Relaxed surfaces of MgSn3Cl2S2Se4 (P-3m1)

Miller indices refer to the conventional cell with roughly a = 3.7 Å, c = 24.3 Å. A slab's termination, or an adsorbate's site, needn't be the most stable one. Unless it was free, the lattice is the bulk crystal's, which may come from another functional.

A (0001) slab (2 Cl, 1 Mg, 2 S, 4 Se and 3 Sn atoms), relaxed in r2SCAN+rVV10 with the first 6 atoms held:
12
Lattice="3.7475 0 0 -1.8737 3.2454 0 0 0 35.5276" pbc="T T F"
S 1.874 1.082 13.413
Sn 0 0 14.848
S 0 2.164 16.283
Se 1.874 1.082 19.337
Sn 0 0 20.937
Se 0 2.164 22.536
Se 1.874 1.082 7.162
Sn 0 0 8.759
Se 0 2.164 10.359
Cl 1.874 1.082 25.724
Mg 0 0 27.043
Cl 0 2.164 28.367

A (1 0 -1 12) slab (14 Cl, 7 Mg, 14 S, 28 Se and 21 Sn atoms), relaxed in r2SCAN+rVV10:
84
Lattice="3.7475 0 0 0 45.9542 0 0 0 28.5339" pbc="T T F"
Se 0 30.941 7.345
Se 0 7.809 7.354
Cl 1.874 18.798 7.914
S 1.874 42.062 7.978
Se 1.874 27.431 8.673
Se 1.874 4.329 8.751
Sn 1.874 6.963 8.9
Sn 1.874 30.065 8.874
S 0 38.755 9.241
Cl 0 15.667 9.261
Mg 0 18.114 9.255
Sn 0 41.252 9.371
Se 0 24.601 10.416
Se 0 1.542 10.533
Sn 0 27.328 10.639
Sn 0 4.265 10.72
Se 0 6.957 10.904
Cl 1.874 13.028 10.921
Se 0 30.019 10.876
S 1.874 36.067 10.868
Mg 1.874 15.52 10.974
Cl 1.874 17.985 11.059
Sn 1.874 38.618 11.058
S 1.874 41.148 11.252
Se 1.874 21.758 12.259
Sn 1.874 24.474 12.349
Se 1.874 44.683 12.372
Sn 1.874 1.442 12.467
S 0 33.345 12.475
Se 1.874 4.149 12.643
Cl 0 10.369 12.568
Mg 0 12.857 12.614
Se 1.874 27.183 12.557
Cl 0 15.337 12.666
Sn 0 35.892 12.656
S 0 38.438 12.838
Se 0 19.015 14.129
S 1.874 30.631 14.089
Cl 1.874 7.717 14.226
Sn 0 21.713 14.211
Se 0 41.939 14.249
Mg 1.874 10.2 14.267
Cl 1.874 12.682 14.308
Se 0 24.414 14.285
Sn 1.874 33.177 14.267
Sn 0 44.64 14.323
Se 0 1.384 14.405
S 1.874 35.723 14.445
S 0 27.915 15.696
Cl 0 5.062 15.868
Mg 0 7.542 15.92
Se 1.874 16.25 15.891
Sn 0 30.461 15.878
Cl 0 10.03 15.965
Se 1.874 39.17 15.977
Sn 1.874 18.957 16.067
S 0 33.008 16.059
Se 1.874 21.67 16.162
Sn 1.874 41.879 16.184
Se 1.874 44.596 16.275
S 1.874 25.206 17.281
Cl 1.874 2.414 17.475
Sn 1.874 27.735 17.476
Mg 1.874 4.879 17.56
Cl 1.874 7.371 17.613
Se 0 13.442 17.63
S 1.874 30.286 17.666
Se 0 36.334 17.658
Sn 0 16.135 17.814
Sn 0 39.026 17.894
Se 0 18.857 18.001
Se 0 41.752 18.118
Sn 0 25.102 19.163
Mg 0 2.285 19.279
Cl 0 4.732 19.272
S 0 27.598 19.293
Sn 1.874 13.436 19.634
Sn 1.874 36.288 19.66
Se 1.874 16.07 19.783
Se 1.874 38.923 19.861
Cl 1.874 1.601 20.62
S 1.874 24.292 20.556
Se 0 12.59 21.18
Se 0 35.412 21.189

A (0001) slab (2 Cl, 1 Mg, 2 S, 4 Se and 3 Sn atoms), relaxed in r2SCAN+rVV10 with the first 6 atoms held:
12
Lattice="3.7475 0 0 -1.8737 3.2454 0 0 0 35.661" pbc="T T F"
Se 1.874 1.082 13.084
Sn 0 0 14.684
Se 0 2.164 16.283
Cl 1.874 1.082 19.47
Mg 0 0 20.792
Cl 0 2.164 22.115
S 1.874 1.082 7.161
Sn 0 0 8.594
S 0 2.164 10.029
Se 1.874 1.082 25.306
Sn 0 0 26.904
Se 0 2.164 28.502

A (01-18) slab (10 Cl, 5 Mg, 10 S, 20 Se and 15 Sn atoms), relaxed in r2SCAN+rVV10:
60
Lattice="3.7475 0 0 0 35.6256 0 0 0 24.074" pbc="T T F"
Se 1.874 23.585 7.06
Se 1.874 5.925 7.167
Se 1.874 2.271 7.425
S 1.874 14.835 7.433
Se 1.874 19.933 7.399
Cl 1.874 32.73 7.474
S 1.874 11.43 7.695
Sn 0 21.68 7.689
Cl 1.874 29.467 7.663
Sn 0 4.008 7.757
Mg 0 30.97 7.896
Sn 0 13.028 7.972
Se 0 26.155 9.28
Se 0 8.435 9.422
S 0 17.246 9.529
Cl 0 35.052 9.61
Sn 1.874 24.273 9.683
Sn 1.874 6.551 9.801
Sn 1.874 15.506 9.886
Mg 1.874 33.39 9.863
Se 0 22.372 10.214
Cl 0 31.691 10.21
Se 0 4.642 10.301
S 0 13.736 10.353
Se 1.874 28.579 11.584
Se 1.874 10.829 11.714
S 1.874 19.562 11.678
Cl 1.874 1.675 11.779
Mg 0 0 12.037
Sn 0 17.813 12.037
Sn 0 26.686 11.965
Sn 0 8.939 12.109
Cl 1.874 33.95 12.295
S 1.874 16.064 12.396
Se 1.874 24.797 12.36
Se 1.874 7.047 12.49
S 0 21.89 13.721
Se 0 30.983 13.773
Cl 0 3.935 13.864
Se 0 13.254 13.86
Mg 1.874 2.235 14.211
Sn 1.874 20.12 14.188
Sn 1.874 29.075 14.273
Sn 1.874 11.353 14.391
Cl 0 0.574 14.464
S 0 18.38 14.545
Se 0 27.19 14.652
Se 0 9.471 14.794
Sn 0 22.598 16.102
Mg 0 4.655 16.178
Sn 0 31.618 16.317
Cl 1.874 6.159 16.411
Sn 0 13.946 16.385
S 1.874 24.195 16.379
Cl 1.874 2.895 16.6
S 1.874 20.79 16.641
Se 1.874 33.355 16.649
Se 1.874 15.693 16.675
Se 1.874 29.701 16.907
Se 1.874 12.04 17.014

A (01-14) slab (8 Cl, 4 Mg, 8 S, 16 Se and 12 Sn atoms), relaxed in r2SCAN+rVV10:
48
Lattice="3.7475 0 0 0 27.6337 0 0 0 23.5827" pbc="T T F"
Se 1.874 0.641 6.691
Se 1.874 14.329 6.713
S 0 7.694 6.974
Cl 0 21.645 7.064
Sn 0 2.179 7.563
Se 1.874 4.182 7.643
Sn 0 15.886 7.554
Se 1.874 17.893 7.599
Sn 1.874 9.113 7.753
Mg 1.874 22.997 7.758
S 0 10.998 7.855
Cl 0 24.795 7.934
Se 0 1.916 10.178
S 1.874 8.972 10.24
Se 0 15.684 10.168
Cl 1.874 22.915 10.19
Sn 1.874 3.876 10.336
Sn 1.874 17.648 10.294
Sn 0 10.79 10.389
Mg 0 24.628 10.4
Se 0 19.556 10.536
Se 0 5.781 10.581
S 1.874 12.549 10.632
Cl 1.874 26.286 10.691
Cl 0 24.408 12.892
Se 1.874 3.504 13.047
S 0 10.511 12.951
Se 1.874 17.279 13.002
Sn 1.874 12.27 13.194
Sn 0 19.184 13.247
Mg 1.874 26.066 13.183
Sn 0 5.412 13.289
S 0 14.088 13.342
Cl 0 0.145 13.393
Se 1.874 7.376 13.414
Se 1.874 21.144 13.405
Cl 1.874 25.899 15.649
S 1.874 12.062 15.728
Mg 0 0.063 15.825
Sn 0 13.947 15.83
Se 0 18.878 15.94
Se 0 5.167 15.984
Sn 1.874 7.174 16.029
Sn 1.874 20.881 16.019
Cl 1.874 1.414 16.519
S 1.874 15.366 16.609
Se 0 8.731 16.87
Se 0 22.419 16.892
